Relaxed point defects in Ta2O5 (Pnma)

Each is one defect in a periodic cell, named by the atoms that it adds and removes. Nearby atoms may have rearranged, and its site needn't be the most stable one. Unless it was free, the lattice is the bulk crystal's, which may come from another functional.

Zr in place of one Ta atom (O80Ta31Zr, charge +1), loosely relaxed in r2SCAN:
112
Lattice="0 11.4002 7.1352 0 11.4002 -7.1352 -12.2822 0 7.1352" pbc="T T T"
O -0.241 11.325 -3.674
O -0.02 8.493 -3.541
O -2.464 9.888 -3.42
Ta -0.665 15.679 -2.487
Ta -0.755 9.873 -2.449
O -7.595 11.463 -2.261
O -5.202 10.024 -2.219
O -1.495 8.549 -1.181
O -1.473 11.289 -1.196
O -1.405 14.291 -1.218
O -1.48 17.01 -1.211
O -1.377 5.557 -1.105
Ta -6.805 9.997 -1.064
Ta -1.89 7.055 -0.179
Ta -1.885 12.811 -0.24
Ta -1.855 18.489 -0.186
O -6.146 8.506 -0.07
O -8.553 9.936 -0.119
O -6.11 14.256 -0.073
O -6.079 11.366 0.025
O -3.703 12.869 0.042
O -6.063 17.057 0.017
O -3.714 7.06 0.124
O -3.679 18.532 0.176
Ta -10.347 10.016 0.32
Ta -5.476 7.085 1.027
Ta -5.431 12.832 1.074
O -0.762 1.612 1.201
Ta -5.382 18.394 1.161
O -10.825 8.519 1.267
O -10.645 11.557 1.344
O -0.937 7.136 1.406
O -0.965 12.815 1.381
O -0.908 18.399 1.411
O -10.152 14.194 1.773
O -7.034 12.894 2.099
O -7.072 7.131 2.209
O -7.064 18.464 2.193
O -4.698 2.797 2.293
O -4.677 8.514 2.32
O -4.549 11.486 2.311
O -4.549 14.178 2.347
O -4.63 5.785 2.363
O -4.581 17.122 2.411
O -4.713 19.835 2.415
Ta -11.557 7.082 2.533
Ta -11.71 12.709 2.578
Zr -8.523 13.56 3.156
Ta -4.206 4.265 3.283
Ta -4.223 9.984 3.305
Ta -4.276 21.364 3.322
Ta -4.112 15.621 3.383
O -9.838 18.525 3.434
O -9.818 7.156 3.456
O -0.007 11.376 3.583
O -12.244 14.239 3.559
O -12.254 17.098 3.565
O -2.378 4.235 3.661
O -12.104 5.656 3.712
O -2.279 15.715 3.698
Ta -8.052 1.468 3.802
Ta -8.001 7.223 3.802
O -2.413 9.899 3.773
Ta -8.012 18.613 3.79
O -8.983 11.766 3.933
O -10.201 12.645 4.04
O -7.69 14.608 4.546
O -7.617 20.185 4.646
O -7.678 3.041 4.698
O -7.624 8.82 4.675
Ta -0.663 9.966 4.68
Ta -0.584 15.623 4.712
O -7.526 5.798 4.848
O -5.299 10.078 4.836
O -5.179 4.274 4.863
O -5.12 15.644 4.933
O -7.529 17.227 4.867
O -11.365 9.967 5.747
O -1.636 14.257 5.799
O -11.311 15.699 5.778
O -11.346 21.47 5.898
Ta -6.773 4.274 6.007
O -1.38 8.586 6.012
O -1.51 11.302 5.958
Ta -6.839 15.648 5.972
O -11.4 3.922 6.092
Ta -6.743 9.826 6.151
O -8.539 9.988 6.915
Ta -1.934 12.825 6.869
O -8.535 4.337 6.998
O -6.213 11.431 7.02
O -6.184 14.2 7.042
O -8.537 15.64 6.991
O -6.134 17.054 7.141
O -6.061 8.496 7.164
Ta -10.372 9.966 7.313
O -3.735 12.792 7.295
Ta -10.352 15.658 7.369
Ta -10.273 4.164 7.558
Ta -5.509 12.82 8.164
O -10.792 8.464 8.29
O -10.822 11.431 8.315
O -10.818 14.161 8.329
O -10.77 5.709 8.377
O -10.753 17.155 8.364
O -7.089 12.802 9.349
O -4.706 11.42 9.421
Ta -11.571 7.14 9.65
Ta -11.603 12.796 9.615
O -9.861 12.764 10.549
O -12.19 14.224 10.748
O -12.212 8.548 10.757

Zr in place of one Ta atom (O80Ta31Zr, charge +3), loosely relaxed in r2SCAN:
112
Lattice="0 11.4002 7.1352 0 11.4002 -7.1352 -12.2822 0 7.1352" pbc="T T T"
O -0.255 11.337 -3.655
O -0.061 8.492 -3.534
O -2.491 9.908 -3.367
Ta -0.637 15.644 -2.514
Ta -0.774 9.889 -2.432
O -7.649 11.273 -2.402
O -5.273 9.86 -2.261
O -1.519 5.561 -1.208
O -1.473 8.552 -1.158
O -1.493 11.29 -1.161
O -1.393 14.273 -1.236
O -1.421 16.995 -1.223
Ta -6.852 9.954 -1.081
Ta -1.922 7.047 -0.201
Ta -1.901 12.823 -0.229
Ta -1.883 18.466 -0.226
O -8.56 10 -0.093
O -6.085 11.429 -0.144
O -6.14 14.318 -0.01
O -6.158 17.088 0.01
O -6.15 5.801 0.059
O -6.096 8.632 0.1
O -3.727 12.917 0.097
O -3.713 18.427 0.133
O -3.735 7.136 0.172
Ta -10.391 9.983 0.225
Ta -5.48 12.819 1
O -10.899 11.549 1.065
O -0.815 1.717 1.237
Ta -5.413 7.242 1.188
Ta -5.389 18.375 1.155
O -10.845 8.533 1.265
O -0.934 7.038 1.357
O -0.968 12.831 1.375
O -0.923 18.453 1.362
O -10.187 14.223 1.645
O -7.231 12.735 1.917
O -4.66 2.766 2.342
O -7.078 7.184 2.254
O -4.69 11.449 2.263
O -7.041 18.495 2.268
O -4.642 5.754 2.355
O -4.783 14.105 2.441
O -4.658 17.046 2.388
O -4.611 19.786 2.363
Ta -11.591 7.114 2.508
O -4.617 8.486 2.5
Ta -11.681 12.666 2.549
Zr -8.621 13.534 2.928
Ta -4.189 4.256 3.305
Ta -4.287 21.315 3.318
Ta -4.255 10.067 3.376
Ta -4.207 15.564 3.385
O -9.846 18.517 3.403
O -9.857 7.174 3.454
O -0.037 8.543 3.532
O -9.986 12.343 3.484
O -12.189 5.655 3.643
O -12.162 14.222 3.569
O -2.366 15.623 3.625
O -12.22 17.082 3.553
O -2.356 4.233 3.666
Ta -8.044 7.237 3.826
O -2.448 10.078 3.796
Ta -8.04 18.445 3.826
O -7.627 8.814 4.726
Ta -0.677 9.96 4.676
O -7.458 12.995 4.7
O -7.689 14.34 4.696
Ta -0.677 15.627 4.66
O -7.64 16.851 4.696
O -7.631 2.917 4.77
O -7.566 5.755 4.791
O -5.176 4.284 4.884
O -5.329 10.173 4.891
O -7.628 19.87 4.897
O -5.18 15.655 4.966
O -11.364 9.994 5.729
O -1.657 14.227 5.757
O -11.28 15.675 5.773
O -11.299 21.278 5.752
O -1.468 8.562 5.923
O -11.474 4.002 6.008
Ta -6.796 4.291 5.977
O -1.376 11.289 6.028
Ta -6.757 9.841 6.203
Ta -6.734 15.797 6.187
O -8.577 4.358 6.925
O -8.567 10.043 6.904
Ta -1.911 12.824 6.892
O -8.524 15.638 6.977
O -6.237 11.443 7.083
O -6.135 14.264 7.117
O -6.078 8.51 7.21
Ta -10.394 9.977 7.304
O -3.726 12.743 7.304
Ta -10.352 15.668 7.37
Ta -10.324 4.21 7.455
Ta -5.478 12.807 8.208
O -10.772 5.738 8.329
O -10.82 8.478 8.286
O -10.852 11.443 8.305
O -10.819 14.177 8.334
O -10.77 17.163 8.36
O -7.095 12.839 9.348
O -4.748 11.398 9.459
Ta -11.585 7.135 9.613
Ta -11.601 12.798 9.607
O -9.864 12.786 10.538
O -12.276 11.383 10.721
O -12.223 14.232 10.715
Ta -8.055 12.803 10.929

Zr in place of one Ta atom (O80Ta31Zr, charge +2, atomic moments summing to 0.8 μB), loosely relaxed in r2SCAN:
112
Lattice="0 11.4002 7.1352 0 11.4002 -7.1352 -12.2822 0 7.1352" pbc="T T T"
O -0.045 8.504 -3.552
O -0.273 11.343 -3.634
O -2.493 9.877 -3.369
Ta -0.618 15.636 -2.513
Ta -0.768 9.865 -2.436
O -7.636 11.338 -2.358
O -5.278 9.881 -2.267
O -1.521 5.523 -1.177
O -1.464 8.521 -1.167
O -1.512 11.256 -1.151
O -1.365 14.243 -1.238
O -1.436 16.965 -1.212
Ta -6.857 9.97 -1.078
Ta -1.919 7.024 -0.204
Ta -1.896 12.804 -0.236
Ta -1.876 18.452 -0.231
O -8.557 10.005 -0.079
O -6.049 11.385 -0.1
O -6.167 14.277 -0.063
O -6.12 8.585 0.049
O -6.123 17.046 0.041
O -6.127 5.755 0.115
O -3.726 12.928 0.076
O -3.708 18.434 0.144
O -3.738 7.13 0.155
Ta -10.393 9.966 0.234
Ta -5.471 12.829 0.992
O -10.927 11.528 1.065
O -0.823 1.712 1.249
Ta -5.406 7.25 1.179
Ta -5.386 18.378 1.155
O -10.835 8.509 1.257
O -0.949 7.037 1.366
O -0.986 12.807 1.383
O -0.923 18.435 1.365
O -10.185 14.211 1.61
O -7.206 12.731 1.927
O -4.672 2.821 2.3
O -7.066 7.203 2.26
O -4.64 11.515 2.301
O -7.048 18.482 2.263
O -4.659 19.85 2.323
O -4.6 5.811 2.395
O -4.623 8.545 2.45
O -4.79 14.175 2.388
O -4.629 17.117 2.441
Ta -11.596 7.088 2.516
Ta -11.694 12.655 2.561
Zr -8.634 13.525 2.876
Ta -4.178 4.277 3.302
Ta -4.287 21.342 3.317
Ta -4.249 10.095 3.378
Ta -4.215 15.592 3.391
O -9.851 18.503 3.404
O -9.852 7.157 3.458
O -0.04 8.539 3.531
O -9.978 12.324 3.458
O -12.136 14.218 3.569
O -2.376 15.618 3.64
O -12.227 17.071 3.552
O -2.35 4.209 3.671
O -12.205 5.669 3.668
Ta -8.056 1.431 3.787
Ta -8.042 7.26 3.826
O -2.452 10.072 3.822
Ta -8.046 18.468 3.825
O -7.659 2.982 4.715
O -7.658 8.857 4.705
Ta -0.66 9.956 4.678
O -7.719 14.355 4.658
Ta -0.67 15.61 4.652
O -7.628 16.91 4.747
O -7.532 5.809 4.821
O -7.52 13.013 4.76
O -7.656 19.937 4.844
O -5.172 4.284 4.876
O -5.344 10.174 4.881
O -5.202 15.651 4.964
O -11.366 9.982 5.736
O -11.282 21.258 5.748
O -1.64 14.205 5.758
O -11.27 15.687 5.774
O -1.453 8.544 5.931
O -11.459 3.989 5.989
Ta -6.794 4.295 5.972
O -1.365 11.259 6.062
Ta -6.769 9.838 6.202
Ta -6.75 15.799 6.205
O -8.573 4.375 6.917
O -8.566 10.041 6.923
Ta -1.9 12.808 6.892
O -8.523 15.63 7.006
O -6.21 11.409 7.109
O -6.149 14.233 7.089
O -6.102 8.466 7.161
Ta -10.399 9.962 7.317
O -3.722 12.739 7.292
Ta -10.323 4.214 7.442
Ta -10.356 15.651 7.381
Ta -5.466 12.813 8.198
O -10.792 5.727 8.32
O -10.815 8.451 8.278
O -10.866 11.421 8.31
O -10.83 14.143 8.303
O -10.774 17.142 8.375
O -7.083 12.83 9.349
O -4.707 11.457 9.493
Ta -11.603 7.13 9.625
Ta -11.618 12.789 9.613
O -9.862 12.782 10.523
O -12.28 11.383 10.735
O -12.222 14.24 10.695

Zr in place of one Ta atom (O200Ta79Zr, charge -1), relaxed in r2SCAN:
280
Lattice="12.2822 -11.4002 7.1352 -12.2822 -11.4002 7.1352 0 -17.1004 -7.1352" pbc="T T T"
Zr 0.701 -15.676 -4.699
O 2.411 -21.389 -3.692
O -0.003 -17.195 -3.562
O 2.471 -15.673 -3.61
O -0.008 -14.159 -3.562
O -0.018 -20.017 -3.521
O -0.016 -11.337 -3.527
O -2.427 -18.572 -3.431
Ta 4.234 -21.38 -3.344
Ta -0.676 -24.229 -2.491
Ta -0.676 -18.529 -2.492
Ta -0.675 -12.822 -2.493
O 4.675 -22.874 -2.377
O 4.677 -19.889 -2.372
O 4.724 -17.18 -2.377
O -5.166 -24.22 -2.22
O 7.103 -24.226 -2.205
O -5.195 -18.524 -2.217
O 0.96 -24.23 -1.357
O 0.962 -7.118 -1.362
O 0.948 -18.563 -1.327
O 0.948 -12.789 -1.328
O -1.473 -25.591 -1.197
O -1.469 -22.882 -1.197
O -1.493 -19.896 -1.156
O -1.483 -17.175 -1.191
O -1.484 -14.175 -1.19
O -1.496 -11.456 -1.157
O -1.462 -8.473 -1.2
Ta -6.801 -24.22 -1.087
Ta 5.465 -24.225 -1.076
Ta -6.819 -18.53 -1.083
Ta 5.468 -18.525 -1.082
Ta 10.34 -27.074 -0.272
Ta -1.912 -27.084 -0.229
Ta -1.912 -21.392 -0.213
Ta -1.912 -15.675 -0.234
Ta -1.915 -9.959 -0.216
O -8.516 -24.168 -0.149
O 3.734 -24.22 -0.124
O 3.742 -18.528 -0.129
O 3.743 -12.824 -0.128
O 6.123 -28.503 0.004
O 8.502 -27.074 0.049
O -6.124 -25.646 -0.015
O 6.124 -25.647 0.006
O -6.119 -22.796 -0.014
O 6.139 -22.797 -0.005
O -6.144 -19.951 -0.003
O 6.145 -19.952 -0.002
O -6.142 -17.104 -0.008
O 6.149 -17.106 0.006
O -3.733 -27.08 0.127
O -3.739 -21.38 0.133
O 8.546 -21.375 0.119
O -3.74 -15.679 0.116
O -3.747 -9.96 0.121
Ta -10.35 -24.168 0.183
Ta 1.911 -24.227 0.23
Ta 1.917 -18.534 0.24
Ta 1.918 -12.819 0.239
Ta 1.912 -7.127 0.229
O -10.747 -28.466 1.087
Ta -5.474 -27.075 1.073
Ta 6.828 -27.075 1.068
O -10.753 -25.678 1.091
Ta -5.464 -21.375 1.074
Ta 6.818 -21.374 1.072
Ta -5.463 -15.68 1.065
Ta 6.817 -15.676 1.074
O 1.469 -28.431 1.192
O 1.471 -25.721 1.198
O -10.817 -22.709 1.205
O 1.473 -22.734 1.202
O 1.49 -20.025 1.221
O 1.476 -17.033 1.201
O 1.476 -14.318 1.203
O 1.491 -11.327 1.218
O 1.472 -8.619 1.201
O 1.472 -5.639 1.196
O 1.459 -2.934 1.21
O 11.213 -27.078 1.325
O -0.959 -27.08 1.362
O -0.954 -21.387 1.378
O -0.956 -15.676 1.358
O -0.957 -9.969 1.375
O -0.963 -4.28 1.36
O -7.108 -27.074 2.168
O 5.189 -27.075 2.21
O -7.1 -21.377 2.202
O 5.18 -21.372 2.203
O -7.1 -15.687 2.193
O 5.18 -15.677 2.204
O 5.185 -9.971 2.204
O -4.666 -31.423 2.367
O 7.598 -31.424 2.362
O -4.68 -28.433 2.374
O 7.629 -28.432 2.351
O -4.678 -25.721 2.376
O 7.631 -25.724 2.355
O -4.675 -22.733 2.372
O 7.598 -22.73 2.365
O -4.672 -20.02 2.373
O 7.613 -20.019 2.369
O -4.672 -17.034 2.366
O 7.614 -17.029 2.372
O -4.67 -14.325 2.361
O 7.61 -14.324 2.373
O -4.672 -11.334 2.358
O -4.674 -8.622 2.366
O -4.667 -5.633 2.353
Ta 0.676 -27.077 2.489
Ta -11.61 -21.373 2.498
Ta 0.679 -21.378 2.495
Ta 0.676 -15.676 2.482
Ta 0.678 -9.975 2.494
Ta 0.671 -4.276 2.5
Ta -4.228 -29.928 3.336
Ta 8.046 -29.931 3.331
Ta -4.229 -24.225 3.339
Ta 8.046 -24.223 3.333
Ta -4.23 -18.525 3.337
Ta 8.053 -18.524 3.337
Ta -4.224 -12.829 3.322
Ta 8.051 -12.827 3.335
Ta -4.223 -7.125 3.324
O 2.406 -32.783 3.438
O 2.405 -27.079 3.441
O -9.872 -21.358 3.444
O -9.874 -15.666 3.44
O 2.403 -15.677 3.447
O 2.407 -21.385 3.456
O 2.408 -9.969 3.453
O 0.003 -31.348 3.561
O 0.001 -28.5 3.565
O 0 -25.653 3.566
O 0.006 -22.804 3.574
O 0.002 -19.954 3.573
O -0.001 -17.101 3.564
O 0.001 -14.255 3.567
O 0.005 -11.405 3.57
O 0.003 -8.564 3.583
O 0.01 -5.734 3.554
O -2.402 -29.923 3.68
O -2.402 -24.228 3.682
O 9.855 -24.179 3.704
O -2.405 -18.525 3.689
O 9.876 -18.519 3.691
O -2.399 -12.827 3.674
O -2.4 -7.133 3.679
Ta 4.234 -32.775 3.781
Ta -8.011 -27.074 3.799
Ta 4.23 -27.076 3.792
Ta -8.05 -21.369 3.794
Ta 4.231 -21.376 3.794
Ta -8.047 -15.677 3.784
Ta 4.227 -15.674 3.794
Ta -8.047 -9.975 3.795
Ta 4.232 -9.972 3.794
Ta -0.674 -35.624 4.639
Ta -0.676 -29.927 4.639
Ta -0.677 -24.228 4.641
Ta -0.675 -18.525 4.639
Ta 11.609 -18.521 4.642
Ta -0.676 -12.828 4.637
O 4.698 -34.267 4.736
O -7.582 -14.181 4.734
O 4.668 -31.282 4.755
O 4.666 -28.568 4.764
O -7.558 -25.566 4.756
O 4.663 -25.58 4.761
O -7.605 -22.859 4.767
O 4.67 -22.87 4.763
O -7.605 -19.875 4.759
O 4.668 -19.88 4.76
O -7.609 -17.167 4.763
O 4.667 -17.168 4.763
O 4.666 -14.178 4.759
O -7.601 -11.469 4.761
O 4.67 -11.468 4.76
O -7.602 -8.479 4.758
O 4.674 -8.479 4.762
O -5.163 -29.946 4.934
O -5.162 -24.207 4.937
O 7.089 -24.234 4.922
O -5.181 -18.522 4.927
O 7.096 -18.526 4.925
O -5.165 -12.828 4.914
O 7.098 -12.823 4.926
O 0.972 -35.568 5.726
O -11.312 -12.879 5.728
O 0.957 -29.924 5.767
O 0.958 -24.229 5.77
O 0.961 -18.524 5.768
O 0.959 -12.828 5.769
O -1.461 -36.967 5.916
O -1.474 -34.26 5.927
O -1.472 -31.278 5.932
O -1.473 -28.571 5.93
O -1.471 -25.583 5.935
O -1.47 -22.873 5.937
O -1.466 -19.882 5.935
O -1.467 -17.174 5.937
O 10.812 -17.167 5.938
O -1.473 -14.184 5.929
O 10.81 -14.187 5.926
O -1.473 -11.479 5.937
O 10.819 -11.481 5.913
Ta -6.801 -12.83 6.048
Ta -6.813 -24.226 6.055
Ta 5.464 -24.228 6.055
Ta -6.818 -18.524 6.058
Ta 5.463 -18.525 6.054
Ta 5.464 -12.822 6.056
Ta -1.911 -32.771 6.903
Ta -1.912 -27.078 6.901
Ta -1.908 -21.376 6.903
Ta -1.909 -15.677 6.9
Ta 10.372 -15.674 6.904
O 3.736 -29.928 7.007
O 3.735 -24.226 7.009
O -8.542 -18.525 7.013
O 3.735 -18.524 7.01
O -8.516 -12.889 6.986
O 3.732 -12.83 7.008
O 6.136 -25.654 7.131
O -6.134 -25.646 7.141
O -6.134 -22.795 7.133
O 6.137 -22.802 7.13
O -6.137 -19.947 7.133
O 6.133 -19.95 7.131
O -6.138 -17.1 7.132
O 6.14 -17.101 7.127
O -6.112 -14.255 7.119
O 6.139 -14.252 7.123
O -6.128 -11.405 7.122
O 8.543 -15.672 7.245
O -3.736 -27.077 7.255
O -3.732 -21.371 7.255
O -3.731 -15.684 7.255
Ta -10.35 -12.88 7.319
Ta 1.91 -29.92 7.358
Ta 1.911 -24.223 7.359
Ta 1.91 -18.524 7.358
Ta 1.909 -12.825 7.359
Ta -5.463 -21.375 8.208
Ta 6.815 -21.375 8.204
Ta -5.461 -15.676 8.208
Ta 6.819 -15.674 8.2
O 1.467 -31.404 8.33
O 1.472 -28.422 8.323
O 1.47 -25.715 8.327
O 1.474 -22.725 8.322
O 1.472 -20.017 8.325
O 1.47 -17.027 8.322
O 1.469 -14.319 8.325
O -0.96 -32.768 8.491
O -0.958 -27.083 8.487
O -0.955 -21.375 8.49
O -0.957 -15.667 8.487
O 5.183 -21.376 9.34
O -7.097 -15.672 9.334
O 5.179 -15.674 9.324
O -4.669 -22.733 9.5
O -4.667 -20.022 9.505
O -4.672 -17.034 9.502
Ta 0.676 -27.073 9.623
Ta 0.679 -21.374 9.625
Ta 0.676 -15.676 9.622
Ta -4.23 -18.525 10.472
O 2.411 -21.373 10.574
O 0.008 -31.318 10.686
O -0.001 -28.488 10.704
O -0.015 -25.65 10.677
O 0.004 -22.801 10.689
O 0.004 -19.945 10.689
O -0.017 -17.094 10.68
O -2.408 -24.233 10.81
O -2.406 -18.516 10.811
Ta -0.675 -24.225 11.773
